Relaxed structures from a DFT study of Si on Hf's site in a stack of amorphous HfO2 and amorphous SiO2 between TiN(001) electrodes with 1.7 more O per nm²

They can include metastable forms and reference structures, such as a clean host or a free molecule. Learned potentials proposed many of the starting structures, and made any amorphous part.

A periodic cell (Hf34N65O122Si25Ti65), relaxed in r2SCAN:
311
Lattice="10.79 0 0 0 10.79 0 -0.2897 2.055 31.5144" pbc="T T T"
N 6.345 0.344 0.036
N 3.896 1.998 0.046
N 5.499 4.472 0.015
N 0.531 7.775 0.011
N 8.825 9.464 0.034
N 2.208 10.277 0.032
N 8.02 2.791 0.1
Ti 3.448 4.072 0.139
N 9.667 5.326 0.072
Ti 0.965 5.746 0.137
Ti 5.08 6.546 0.142
N 7.152 6.931 0.067
Ti 2.606 8.194 0.143
N 4.65 8.603 0.058
Ti 4.277 10.676 0.075
Ti 5.922 2.383 0.158
Ti 6.374 0.319 2.137
N 8.434 0.743 2.088
Ti 10.512 1.155 2.078
N 1.775 1.572 2.071
Ti 3.821 1.963 2.129
N 5.939 2.395 2.12
Ti 8.068 2.806 2.107
N 10.091 3.232 2.078
Ti 1.336 3.597 2.124
N 3.438 4.059 2.118
N 7.592 4.882 2.1
Ti 9.629 5.302 2.121
N 0.939 5.722 2.108
Ti 3.015 6.135 2.125
N 5.103 6.554 2.12
Ti 7.205 6.977 2.117
N 9.246 7.388 2.088
Ti 0.483 7.828 2.136
N 2.595 8.219 2.117
N 6.77 9.041 2.09
Ti 8.836 9.464 2.103
N 0.114 9.88 2.071
Ti 2.169 10.327 2.11
N 4.272 10.702 2.114
Ti 5.559 4.482 2.156
Ti 4.702 8.644 2.15
N 6.349 0.324 4.233
N 10.498 1.165 4.205
N 3.843 1.991 4.249
Ti 5.932 2.397 4.215
N 8.007 2.818 4.232
N 1.356 3.647 4.227
Ti 3.424 4.071 4.225
N 5.515 4.481 4.235
N 9.659 5.313 4.227
Ti 0.953 5.734 4.213
Ti 5.087 6.56 4.216
N 7.178 6.968 4.24
N 0.529 7.81 4.234
Ti 2.597 8.218 4.226
N 4.687 8.633 4.245
Ti 6.771 9.05 4.229
N 8.836 9.461 4.213
Ti 0.116 9.886 4.243
N 2.188 10.3 4.25
Ti 4.264 10.709 4.235
Ti 8.42 0.746 4.271
Ti 1.783 1.577 4.272
Ti 10.074 3.231 4.262
Ti 7.595 4.892 4.268
N 3.017 6.147 4.253
Ti 9.248 7.387 4.263
N 8.413 0.744 6.338
Ti 10.5 1.157 6.315
N 5.916 2.404 6.323
Ti 1.345 3.663 6.344
N 3.422 4.081 6.332
Ti 5.498 4.492 6.314
Ti 9.661 5.328 6.317
N 5.096 6.565 6.33
Ti 0.533 7.819 6.339
Ti 4.692 8.637 6.334
Ti 8.841 9.451 6.322
Ti 6.338 11.098 6.329
N 1.769 1.586 6.381
Ti 3.847 2.007 6.394
Ti 7.977 2.832 6.375
N 10.065 3.24 6.361
N 7.582 4.898 6.354
N 0.94 5.74 6.357
Ti 3.028 6.161 6.407
Ti 7.159 6.966 6.387
N 9.251 7.389 6.378
N 2.607 8.234 6.361
N 6.766 9.046 6.384
N 0.118 9.886 6.374
Ti 2.191 10.299 6.399
N 4.266 10.709 6.365
Ti 8.39 0.707 8.366
N 10.473 1.177 8.393
Ti 5.914 2.414 8.386
Ti 10.077 3.233 8.366
Ti 3.403 4.097 8.39
N 5.488 4.491 8.365
Ti 7.584 4.862 8.418
N 9.662 5.294 8.405
Ti 5.109 6.577 8.404
N 4.719 8.656 8.406
N 8.853 9.468 8.414
Ti 0.084 9.91 8.428
Ti 4.323 10.654 8.395
N 6.337 11.112 8.448
Ti 1.711 1.608 8.461
N 3.833 1.998 8.514
N 1.302 3.673 8.491
Ti 0.874 5.749 8.452
N 3.015 6.172 8.54
N 7.183 6.964 8.537
Ti 9.307 7.402 8.468
N 0.525 7.84 8.471
Ti 2.59 8.273 8.47
Ti 6.791 9.103 8.517
N 7.997 2.81 8.591
N 2.191 10.326 8.662
O 5.845 2.518 10.42
O 8.5 0.736 10.475
O 7.567 4.833 10.504
O 5.135 6.536 10.528
O 9.195 7.164 10.507
O 2.805 8.255 10.473
O 1.807 1.829 10.637
O 3.108 4.095 10.572
O 0.976 5.792 10.573
O 7.096 8.948 10.594
Hf 3.858 2.139 10.69
Hf 3.179 6.253 10.69
Hf 7.128 6.849 10.721
O 0.11 10.508 10.678
O 10.136 2.678 10.778
Hf 7.699 2.864 10.854
Si 10.025 1.032 11.105
Hf 2.088 10.078 11.165
O 4.04 10.892 11.166
Hf 1.063 3.817 11.357
Hf 10.483 6.985 11.964
Hf 7.864 10.066 12.072
O 1.284 8.251 12.378
O 6.842 1.081 12.497
O 10.381 4.981 12.528
O 2.684 5.616 12.614
O 9.545 0.917 12.66
O 4.142 2.313 12.668
O 9.319 8.709 12.715
O 8.003 3.408 12.807
O 7.181 6.677 12.833
O 1.971 10.971 12.929
O 6.115 9.491 12.997
O 5.158 4.612 13.179
Hf 4.891 11.229 13.234
O 1.433 3.405 13.351
Hf 6.948 4.843 13.789
Hf 2.28 7.221 13.811
Hf 3.467 3.887 13.891
O 4.189 7.591 13.896
Hf 8.095 1.705 14.074
O 10.627 6.92 14.139
Hf 6.096 7.862 14.191
O 8.29 10.366 14.419
Hf -0.004 4.664 14.485
O 3.761 10.115 14.527
Hf 9.822 8.883 14.684
O 3.648 1.929 14.949
Hf 2.11 11.314 14.863
O 9.736 2.914 15.002
O 1.863 5.518 15.038
O 6.067 11.583 14.953
O 6.833 3.197 15.121
O 0.174 10.559 15.146
O 6.147 6.104 15.267
O 8.597 5.182 15.431
O 8.082 8.073 15.476
O 1.874 8.364 15.464
O 4.247 4.134 15.799
O 5.666 8.919 15.912
O 8.248 1.443 16.21
Hf 5.21 2.229 16.233
O 1.331 1.936 16.3
Hf 3.702 8.999 16.31
Hf 7.192 10.264 16.288
O 3.547 6.905 16.603
Hf 10.263 11.837 16.624
Hf 8.321 3.503 16.67
O -0.022 5.265 16.715
O 10.364 7.888 16.688
Hf 1.437 6.743 16.793
O 2.92 10.746 16.842
Hf 5.084 5.6 16.866
Hf 8.687 6.673 16.89
O 9.122 10.128 17.145
O 6.306 3.781 17.498
O 6.145 11.539 17.552
O 9.916 2.74 17.721
O 6.795 6.673 17.757
Hf 2.264 1.522 18.078
O 4.137 2.415 18.069
O 8.726 4.908 18.24
O 1.516 8.372 18.236
O 6.978 9.246 18.201
O 0.514 11.014 18.203
Hf 10.346 9.153 18.445
O 4.157 8.941 18.511
Hf 0.095 4.266 18.575
O 1.659 5.704 18.598
O 4.537 6.106 18.77
O 9.202 7.389 18.988
O 1.523 3.062 19.103
Hf 5.76 7.835 19.084
O 7.605 1.986 19.293
Hf 5.909 2.936 19.302
Hf 7.095 10.86 19.385
Hf 2.538 9.065 19.774
O 2.765 11.215 19.889
O 9.042 10.206 19.988
Hf 2.992 5.605 20.085
Hf 8.431 5.865 20.102
O 5.354 11.898 20.155
O 0.5 9.193 20.445
O 7.075 4.233 20.538
O 10.183 4.723 20.53
O 4.615 4.353 20.606
O 6.337 6.583 20.636
O 3.163 7.464 20.684
O 6.322 9.278 20.656
Si 3.956 11.607 20.919
Si 10.059 9.934 21.241
Si 5.904 5.129 21.259
O 1.753 5.045 21.552
O 4.153 10.159 21.663
O 3.746 2.052 21.934
Si 0.317 4.467 21.938
O -0.155 11.244 21.945
O 8.456 6.183 22.024
Si 5.704 9.732 22.075
O 0.387 2.898 22.29
O 9.324 9.003 22.34
O 6.537 11.055 22.531
O 5.761 5.124 22.851
Si 0.455 12.27 23.023
O 10.4 5.122 23.239
O 5.662 8.675 23.276
O 1.983 11.853 23.389
Si 3.379 1.844 23.531
O 6.564 2.736 23.481
Si 8.956 5.821 23.504
O 0.67 8.414 23.67
Si 9.841 8.575 23.828
Si 6.234 11.988 23.848
Si 6.425 4.252 24.064
O 3.202 9.164 24.069
O 4.633 11.802 24.143
O 7.898 4.877 24.307
O 9.153 7.206 24.311
O 3.22 3.165 24.441
O 10.47 12.134 24.431
Si 4.63 8.531 24.514
O 4.358 6.973 24.841
Si 1.778 8.855 24.771
O 9.551 9.729 24.912
O 7.105 11.462 25.058
O 5.433 4.224 25.349
O 1.246 10.184 25.503
Si -0.227 10.874 25.475
Si 3.88 3.892 25.756
O 1.99 7.641 25.825
O 5.144 9.178 25.904
O 2.996 5.206 26.078
Si 3.321 6.76 26.094
Si 7.144 11.594 26.683
O 10.238 11.36 26.945
O 7.832 2.235 26.966
O 3.775 3.101 27.146
O 7.862 10.232 27.17
O 5.601 11.722 27.178
O 4.033 7.346 27.438
Si 4.919 8.721 27.472
O 8.191 4.843 27.582
O 8.661 7.53 27.615
O 1.676 12.477 27.62
O 10.151 3.037 27.8
Si 8.553 3.298 27.969
Si 0.097 12.398 28.015
Si 7.906 8.911 28.13
O 6.318 8.503 28.199
O 4.147 9.893 28.308
Si 2.815 2.569 28.357
Si 8.517 6.152 28.525
Si 4.974 11.289 28.61
O 3.896 12.401 29.203
O 2.085 3.555 29.383
O 9.78 5.677 29.439
O 8.067 2.957 29.466
O 8.672 9.327 29.481
O -0.108 11.851 29.494
O 7.32 6.531 29.555
O 6.217 11.099 29.579
Ti 8.116 2.822 31.288
Ti 1.584 3.629 31.252
Ti 9.86 5.317 31.269
Ti 8.928 9.405 31.294
Ti -0.167 11.911 31.338
Ti 7.258 6.901 31.358
Ti 6.471 11.117 31.438
N 10.241 3.241 31.494
N 1.102 5.697 31.499
N 2.732 8.19 31.49

A periodic cell (Hf34N65O122Si25Ti65), relaxed in r2SCAN:
311
Lattice="10.79 0 0 0 10.79 0 -0.2897 2.055 31.5144" pbc="T T T"
N 6.314 0.312 0.05
N 1.36 3.608 -0.002
N 5.468 4.439 0.026
N 0.499 7.743 0.022
N 8.794 9.434 0.042
N 2.179 10.248 0.041
N 3.863 1.966 0.059
N 7.986 2.759 0.11
N 9.633 5.295 0.086
Ti 0.931 5.714 0.148
N 7.118 6.899 0.077
N 4.617 8.57 0.065
Ti 4.245 10.643 0.086
Ti 5.891 2.352 0.172
Ti 3.414 4.04 0.153
Ti 5.047 6.513 0.153
Ti 2.574 8.161 0.153
N 8.399 0.709 2.101
Ti 10.477 1.12 2.087
N 1.741 1.538 2.088
Ti 3.788 1.929 2.139
N 5.903 2.362 2.135
Ti 8.032 2.771 2.12
N 10.055 3.198 2.086
Ti 1.302 3.561 2.137
N 3.403 4.025 2.131
N 7.557 4.848 2.111
Ti 9.593 5.269 2.131
N 0.904 5.688 2.119
Ti 2.979 6.101 2.136
N 5.068 6.521 2.131
Ti 7.171 6.944 2.128
N 9.211 7.355 2.099
Ti 0.448 7.796 2.146
N 2.56 8.186 2.127
N 6.735 9.008 2.1
Ti 8.801 9.433 2.116
N 0.079 9.847 2.078
Ti 2.134 10.295 2.123
N 4.239 10.668 2.126
Ti 6.34 0.285 2.15
Ti 5.523 4.449 2.17
Ti 4.669 8.61 2.162
N 6.312 0.288 4.25
N 10.46 1.129 4.223
Ti 5.891 2.359 4.226
N 7.967 2.783 4.245
N 1.317 3.612 4.237
Ti 3.387 4.032 4.236
N 9.62 5.277 4.237
Ti 0.916 5.7 4.224
Ti 5.049 6.524 4.228
N 0.492 7.775 4.242
Ti 2.562 8.182 4.239
Ti 6.735 9.017 4.238
N 8.799 9.427 4.225
Ti 0.079 9.851 4.248
Ti 4.228 10.675 4.25
Ti 8.382 0.713 4.287
Ti 1.746 1.54 4.291
N 3.805 1.954 4.266
Ti 10.035 3.196 4.271
N 5.476 4.445 4.25
Ti 7.554 4.855 4.279
N 2.981 6.11 4.264
N 7.14 6.933 4.252
Ti 9.212 7.35 4.275
N 4.652 8.598 4.258
N 2.151 10.264 4.26
Ti 10.451 1.12 6.337
N 5.877 2.365 6.343
N 3.377 4.039 6.346
Ti 5.458 4.452 6.33
Ti 9.615 5.288 6.326
N 5.058 6.526 6.342
Ti 0.494 7.783 6.346
Ti 4.659 8.601 6.349
Ti 8.804 9.417 6.332
N 8.372 0.709 6.356
N 1.725 1.546 6.385
Ti 3.8 1.966 6.429
Ti 7.937 2.796 6.383
N 10.019 3.205 6.374
Ti 1.292 3.628 6.353
N 7.538 4.86 6.369
N 0.899 5.704 6.364
Ti 2.993 6.12 6.418
Ti 7.12 6.932 6.399
N 9.212 7.352 6.386
N 2.571 8.193 6.369
N 6.73 9.012 6.399
N 0.079 9.848 6.39
Ti 2.149 10.255 6.405
N 4.226 10.67 6.385
Ti 6.302 11.062 6.35
Ti 8.36 0.683 8.395
N 10.434 1.144 8.43
Ti 1.647 1.554 8.424
Ti 5.844 2.369 8.415
Ti 10.027 3.237 8.405
Ti 3.341 4.045 8.395
N 5.435 4.447 8.384
Ti 7.529 4.812 8.442
N 9.619 5.261 8.417
Ti 5.074 6.539 8.418
N 4.685 8.615 8.421
N 8.819 9.43 8.413
Ti 4.277 10.611 8.422
N 1.258 3.63 8.489
Ti 0.844 5.72 8.452
N 2.978 6.119 8.543
N 7.148 6.929 8.544
Ti 9.272 7.352 8.473
N 0.491 7.799 8.481
Ti 2.554 8.227 8.476
Ti 6.763 9.077 8.542
Ti 0.046 9.84 8.468
N 6.297 11.076 8.482
N 3.758 1.951 8.553
N 7.931 2.772 8.582
N 2.147 10.282 8.651
O 8.642 0.772 10.445
O 5.765 2.468 10.463
O 7.511 4.786 10.501
O 5.114 6.503 10.54
O 9.182 7.128 10.52
O 2.781 8.174 10.472
O 9.977 2.877 10.641
O 2.958 3.982 10.638
O 0.95 5.796 10.61
O 7.143 8.942 10.588
O 0.06 10.333 10.629
Hf 3.83 2.101 10.706
Hf 3.161 6.19 10.692
Hf 7.118 6.811 10.72
O 1.298 1.724 10.797
Hf 7.704 2.779 10.884
Si 10.341 1.151 10.961
O 3.938 10.871 11.125
Hf 2.013 9.96 11.213
Hf 0.912 3.853 11.405
Hf 10.473 7.002 11.983
Hf 8.043 10.117 11.967
O 6.992 1.126 12.423
O 1.31 8.228 12.398
O 9.747 1.079 12.549
O 10.344 5.023 12.582
O 2.783 5.654 12.65
O 4.109 2.229 12.7
O 9.392 8.732 12.709
O 8.057 3.449 12.786
O 7.224 6.683 12.82
O 6.257 9.529 12.947
O 1.868 10.881 12.946
O 5.206 4.546 13.134
Hf 5.045 11.202 13.185
O 1.435 3.474 13.377
Hf 6.971 4.848 13.777
Hf 2.357 7.248 13.827
Hf 3.494 3.894 13.877
O 4.254 7.695 13.915
Hf 8.298 1.759 14.015
O -0.13 6.959 14.167
Hf 6.189 7.91 14.167
O 8.406 10.439 14.36
Hf 0.034 4.744 14.538
O 3.827 10.218 14.467
Hf 9.902 8.931 14.682
Hf 2.149 11.377 14.828
O 6.111 11.637 14.897
O 3.628 2.036 15.031
O 9.801 2.985 14.996
O 6.91 3.227 15.11
O 1.911 5.58 15.063
O 6.192 6.154 15.23
O 0.221 10.608 15.188
O 8.644 5.231 15.447
O 8.141 8.146 15.459
O 1.921 8.428 15.45
O 4.322 4.215 15.755
O 5.732 8.999 15.861
O 8.327 1.483 16.161
Hf 5.259 2.286 16.196
Hf 7.26 10.335 16.242
O 1.358 1.983 16.309
Hf 3.771 9.06 16.256
O 3.601 6.979 16.587
Hf 10.321 1.09 16.661
Hf 8.353 3.545 16.667
O 0.021 5.345 16.733
O 10.407 7.959 16.692
Hf 5.133 5.663 16.844
Hf 1.489 6.818 16.806
O 2.958 10.785 16.802
Hf 8.736 6.728 16.891
O 9.145 10.195 17.191
O 6.348 3.846 17.478
O 6.199 11.596 17.498
O 9.957 2.801 17.719
O 6.832 6.736 17.725
Hf 2.332 1.571 18.052
O 4.198 2.469 18.051
O 8.764 4.964 18.239
O 6.995 9.297 18.166
O 0.575 11.053 18.223
O 1.55 8.412 18.252
O 4.194 8.991 18.483
Hf 10.388 9.204 18.46
Hf 0.146 4.315 18.578
O 1.716 5.749 18.596
O 4.58 6.153 18.752
O 9.238 7.438 18.99
O 1.572 3.101 19.083
Hf 5.796 7.884 19.067
O 7.654 2.034 19.233
Hf 5.957 2.985 19.275
Hf 7.151 10.902 19.345
Hf 2.591 9.121 19.767
O 2.829 11.268 19.865
O 9.081 10.249 19.986
Hf 3.046 5.659 20.083
Hf 8.476 5.905 20.102
O 5.419 11.941 20.132
O 7.123 4.264 20.529
O 10.23 4.764 20.529
O 0.546 9.249 20.457
O 4.662 4.395 20.59
O 6.383 6.616 20.618
O 6.375 9.318 20.631
O 3.227 7.52 20.674
Si 4.019 11.65 20.897
Si 10.091 9.975 21.244
Si 5.953 5.162 21.25
O 1.798 5.094 21.546
O 4.204 10.197 21.633
O 3.806 2.085 21.923
Si 0.365 4.51 21.938
O 8.485 6.204 22.028
O -0.161 11.293 21.959
Si 5.752 9.761 22.052
O 0.443 2.94 22.29
O 9.346 9.027 22.323
O 6.58 11.081 22.523
O 5.805 5.139 22.842
Si 0.494 1.519 23.02
O 10.438 5.157 23.239
O 5.691 8.697 23.248
O 2.024 11.864 23.349
Si 3.417 1.857 23.512
O 6.61 2.751 23.494
Si 8.988 5.847 23.507
O 0.694 8.448 23.643
Si 9.867 8.605 23.811
Si 6.27 12.002 23.846
O 3.23 9.187 24.041
Si 6.458 4.271 24.065
O 4.668 11.815 24.13
O 7.93 4.903 24.312
O 9.183 7.238 24.306
O 3.243 3.169 24.432
O 10.53 12.181 24.441
Si 4.656 8.546 24.484
Si 1.805 8.881 24.744
O 4.377 6.987 24.801
O 9.581 9.771 24.884
O 7.126 11.455 25.058
O 5.452 4.236 25.341
O 1.278 10.206 25.488
Si -0.192 10.902 25.465
Si 3.897 3.9 25.747
O 2.009 7.655 25.785
O 5.166 9.182 25.881
O 3.011 5.217 26.044
Si 3.338 6.77 26.053
Si 7.158 11.582 26.683
O 10.251 11.362 26.938
O 7.848 2.222 26.965
O 3.773 3.115 27.142
O 7.875 10.22 27.174
O 5.616 11.72 27.18
O 4.043 7.348 27.402
Si 4.924 8.723 27.447
O 8.178 4.826 27.592
O 8.655 7.512 27.628
O 1.676 12.477 27.62
O 10.149 3.03 27.829
Si 8.549 3.284 27.982
Si 0.099 12.39 28.025
Si 7.902 8.898 28.133
O 6.314 8.497 28.189
O 4.142 9.892 28.276
Si 2.816 2.57 28.353
Si 8.498 6.135 28.537
Si 4.971 11.281 28.602
O 3.894 12.395 29.194
O 2.077 3.542 29.388
O 8.044 2.932 29.472
O 9.755 5.653 29.456
O 8.655 9.306 29.494
O -0.113 11.826 29.498
O 7.295 6.512 29.561
O 6.196 11.073 29.588
Ti 8.082 2.789 31.292
Ti 1.559 3.6 31.255
Ti 9.828 5.284 31.285
Ti 8.898 9.376 31.307
Ti -0.198 11.882 31.345
Ti 7.226 6.87 31.366
Ti 6.438 11.084 31.449
N 10.208 3.208 31.504
N 2.699 8.157 31.501

A periodic cell (Hf34N65O122Si25Ti65), relaxed in r2SCAN:
311
Lattice="10.79 0 0 0 10.79 0 -0.2897 2.055 31.5144" pbc="T T T"
N 6.348 0.328 0.035
N 3.9 1.982 0.043
N 5.502 4.456 0.007
N 0.534 7.76 0.007
N 8.829 9.446 0.032
N 2.213 10.261 0.028
Ti 5.926 2.368 0.149
N 8.019 2.775 0.096
Ti 3.452 4.057 0.13
N 9.67 5.314 0.064
Ti 0.969 5.73 0.128
Ti 5.084 6.531 0.132
N 7.154 6.918 0.063
Ti 2.607 8.177 0.136
N 4.653 8.588 0.053
Ti 4.279 10.658 0.065
Ti 6.377 0.299 2.132
N 8.44 0.725 2.079
Ti 10.519 1.138 2.071
N 1.779 1.555 2.062
Ti 3.822 1.944 2.125
N 5.942 2.379 2.108
Ti 8.075 2.792 2.112
N 10.096 3.216 2.061
Ti 1.339 3.582 2.117
N 3.442 4.042 2.111
Ti 5.561 4.467 2.143
N 7.595 4.867 2.087
Ti 9.633 5.289 2.108
N 0.942 5.706 2.1
Ti 3.017 6.118 2.117
N 5.107 6.537 2.111
Ti 7.213 6.96 2.116
N 9.251 7.372 2.084
Ti 0.486 7.81 2.13
N 2.599 8.202 2.111
Ti 4.705 8.627 2.14
N 6.774 9.025 2.083
Ti 8.842 9.451 2.1
N 0.118 9.864 2.071
Ti 2.173 10.308 2.103
N 4.276 10.684 2.109
N 6.357 0.306 4.224
N 10.502 1.149 4.203
N 3.847 1.97 4.239
Ti 5.934 2.377 4.205
N 8.012 2.799 4.214
Ti 10.079 3.216 4.24
N 1.359 3.63 4.219
Ti 3.428 4.052 4.219
N 5.519 4.462 4.223
N 9.663 5.296 4.216
Ti 0.954 5.717 4.201
N 3.019 6.126 4.24
Ti 5.088 6.54 4.215
N 7.182 6.953 4.229
N 0.533 7.793 4.232
Ti 2.597 8.2 4.226
N 4.693 8.612 4.234
Ti 6.781 9.034 4.221
N 8.841 9.446 4.214
Ti 0.12 9.867 4.238
N 2.191 10.281 4.248
Ti 4.268 10.685 4.234
Ti 8.429 0.728 4.253
Ti 1.785 1.554 4.264
Ti 7.599 4.873 4.252
Ti 9.256 7.376 4.259
Ti 10.499 1.143 6.315
N 5.927 2.381 6.322
Ti 8.003 2.809 6.317
N 10.068 3.224 6.349
Ti 1.331 3.634 6.331
N 3.421 4.054 6.322
Ti 5.507 4.469 6.303
N 7.586 4.878 6.348
Ti 9.665 5.312 6.31
N 5.1 6.54 6.322
Ti 0.526 7.801 6.341
N 2.608 8.208 6.348
Ti 4.704 8.611 6.323
Ti 8.851 9.448 6.326
N 4.272 10.686 6.35
Ti 6.352 11.078 6.313
N 8.422 0.729 6.355
N 1.771 1.563 6.379
Ti 3.844 1.982 6.37
N 0.941 5.72 6.357
Ti 3.022 6.13 6.382
Ti 7.174 6.952 6.357
N 9.255 7.377 6.379
N 6.776 9.027 6.378
N 0.122 9.871 6.396
Ti 2.187 10.278 6.4
N 5.489 4.46 8.343
N 10.487 1.167 8.384
Ti 5.928 2.392 8.393
Ti 3.412 4.066 8.378
Ti 7.572 4.836 8.429
N 9.66 5.302 8.362
Ti 5.107 6.554 8.4
Ti 2.598 8.21 8.444
N 4.729 8.631 8.386
N 8.863 9.454 8.419
Ti 4.32 10.626 8.361
N 6.331 11.079 8.404
Ti 8.415 0.701 8.473
Ti 1.714 1.588 8.479
N 3.86 1.97 8.501
N 7.979 2.795 8.497
Ti 10.065 3.243 8.453
N 1.311 3.655 8.467
Ti 0.888 5.729 8.488
N 3.018 6.126 8.51
N 7.18 6.938 8.516
Ti 9.311 7.377 8.482
N 0.526 7.819 8.461
Ti 6.797 9.083 8.547
Ti 0.084 9.92 8.493
N 2.209 10.277 8.692
O 8.308 0.754 10.41
O 5.905 2.469 10.387
O 9.893 3.278 10.411
O 7.513 4.803 10.441
O 2.841 8.161 10.413
O 1.892 1.764 10.5
O 5.121 6.51 10.483
O 9.19 7.131 10.507
O 7.102 8.91 10.521
O 3.142 4.039 10.56
O 1.002 5.851 10.579
Hf 3.929 2.15 10.714
Hf 3.151 6.129 10.716
Hf 7.119 6.793 10.739
O 0.184 10.463 10.778
Hf 7.863 2.757 10.893
Hf 2.137 9.924 11.07
O 3.997 10.851 11.246
Hf 0.842 3.497 11.355
Si 0.122 0.979 11.94
Hf 10.524 6.951 11.947
Hf 7.976 10.142 11.92
O 1.367 8.248 12.36
O 6.894 1.095 12.513
O 10.395 4.975 12.575
O 4.067 2.213 12.72
O 2.886 5.683 12.685
O 9.34 8.725 12.701
O 8.061 3.384 12.819
O 7.173 6.659 12.811
O 1.452 11.116 12.823
O 9.483 11.555 12.757
O 6.197 9.477 12.918
O 5.217 4.485 13.141
Hf 5.009 11.171 13.173
O 1.462 3.418 13.437
Hf 6.971 4.821 13.782
Hf 2.312 7.242 13.836
Hf 3.477 3.916 13.906
Hf 8.102 1.686 14.124
O -0.118 6.95 14.118
O 4.196 7.769 14.104
Hf 6.195 7.908 14.205
O 3.576 10.246 14.295
Hf 0.024 4.665 14.505
O 8.265 10.36 14.54
Hf 9.819 8.903 14.668
Hf 2.049 11.498 14.808
O 9.738 2.905 15.02
O 6.011 11.619 14.969
O 3.567 2.064 15.07
O 6.849 3.214 15.137
O 1.88 5.547 15.055
O 6.14 6.125 15.217
O 0.172 10.593 15.19
O 8.605 5.194 15.445
O 8.089 8.03 15.442
O 1.831 8.373 15.467
O 4.286 4.215 15.791
O 5.673 9.04 15.856
Hf 3.69 9.032 16.145
Hf 5.193 2.293 16.246
O 8.232 1.471 16.253
O 1.285 1.972 16.331
Hf 7.173 10.338 16.356
O 3.549 6.972 16.624
Hf 8.322 3.534 16.683
O -0.019 5.292 16.739
O 10.347 7.922 16.697
O 2.905 10.78 16.713
Hf 10.243 11.841 16.678
Hf 1.439 6.774 16.809
Hf 5.095 5.669 16.857
Hf 8.699 6.689 16.9
O 9.087 10.163 17.242
O 6.311 3.827 17.512
O 6.143 11.633 17.604
O 9.9 2.76 17.75
O 6.782 6.742 17.73
Hf 2.28 1.52 18.063
O 4.128 2.448 18.081
O 6.925 9.294 18.22
O 0.539 11.006 18.222
O 8.721 4.94 18.254
O 1.481 8.355 18.27
O 4.126 8.974 18.465
Hf 10.335 9.16 18.483
Hf 0.105 4.274 18.591
O 1.682 5.696 18.607
O 4.541 6.123 18.77
O 9.189 7.413 19.009
O 1.512 3.038 19.093
Hf 5.72 7.869 19.085
Hf 5.923 2.942 19.298
O 7.624 1.999 19.353
Hf 7.103 10.882 19.433
Hf 2.546 9.082 19.753
O 2.778 11.228 19.879
O 9.036 10.213 20.032
Hf 3.01 5.629 20.092
Hf 8.431 5.883 20.118
O 5.355 11.92 20.183
O 7.081 4.248 20.544
O 10.189 4.737 20.544
O 0.506 9.212 20.474
O 4.621 4.364 20.605
O 6.339 6.596 20.627
O 3.207 7.496 20.674
O 6.297 9.286 20.67
Si 3.95 11.627 20.927
Si 5.909 5.143 21.257
Si 10.065 9.943 21.273
O 1.761 5.064 21.556
O 4.139 10.186 21.688
O 3.722 2.071 21.941
Si 0.326 4.484 21.948
O 8.453 6.198 22.043
O -0.169 11.261 21.98
Si 5.685 9.743 22.088
O 0.398 2.916 22.314
O 9.331 9.003 22.365
O 6.535 11.059 22.538
O 5.765 5.135 22.851
Si 0.454 12.288 23.047
O 10.407 5.14 23.249
O 5.652 8.683 23.288
O 1.979 11.86 23.415
Si 3.373 1.857 23.538
O 6.568 2.744 23.486
Si 8.958 5.829 23.517
O 0.671 8.406 23.702
Si 6.233 11.997 23.849
Si 9.842 8.574 23.852
Si 6.426 4.262 24.064
O 3.2 9.169 24.095
O 4.632 11.82 24.149
O 7.9 4.88 24.317
O 9.149 7.208 24.337
O 3.214 3.178 24.449
Si 4.628 8.531 24.529
O 10.472 12.149 24.458
Si 1.777 8.859 24.797
O 4.354 6.974 24.855
O 9.551 9.735 24.929
O 7.102 11.463 25.058
O 5.433 4.231 25.35
O 1.245 10.19 25.524
Si -0.227 10.879 25.489
Si 3.882 3.898 25.761
O 1.993 7.648 25.856
O 5.15 9.172 25.92
O 2.997 5.208 26.099
Si 3.322 6.761 26.112
Si 7.143 11.588 26.68
O 7.837 2.225 26.968
O 10.234 11.354 26.962
O 3.782 3.097 27.148
O 7.858 10.224 27.168
O 5.601 11.719 27.181
O 4.04 7.34 27.457
Si 4.923 8.715 27.485
O 8.192 4.834 27.578
O 8.66 7.522 27.613
O 1.68 12.472 27.623
O 10.156 3.035 27.807
Si 8.557 3.29 27.967
Si 0.102 12.395 28.02
Si 7.907 8.905 28.127
O 6.322 8.499 28.216
O 4.151 9.888 28.319
Si 2.821 2.565 28.355
Si 8.518 6.143 28.519
Si 4.977 11.285 28.611
O 3.901 12.398 29.207
O 2.088 3.55 29.383
O 9.782 5.666 29.433
O 8.07 2.949 29.465
O 8.68 9.319 29.476
O -0.102 11.847 29.499
O 7.321 6.515 29.551
O 6.223 11.095 29.577
Ti 1.586 3.617 31.247
Ti 8.119 2.812 31.284
Ti 9.866 5.301 31.26
Ti 8.935 9.392 31.285
Ti -0.163 11.896 31.338
Ti 7.261 6.884 31.353
Ti 6.48 11.102 31.431
N 10.245 3.226 31.49
N 1.105 5.682 31.491
N 2.736 8.174 31.482
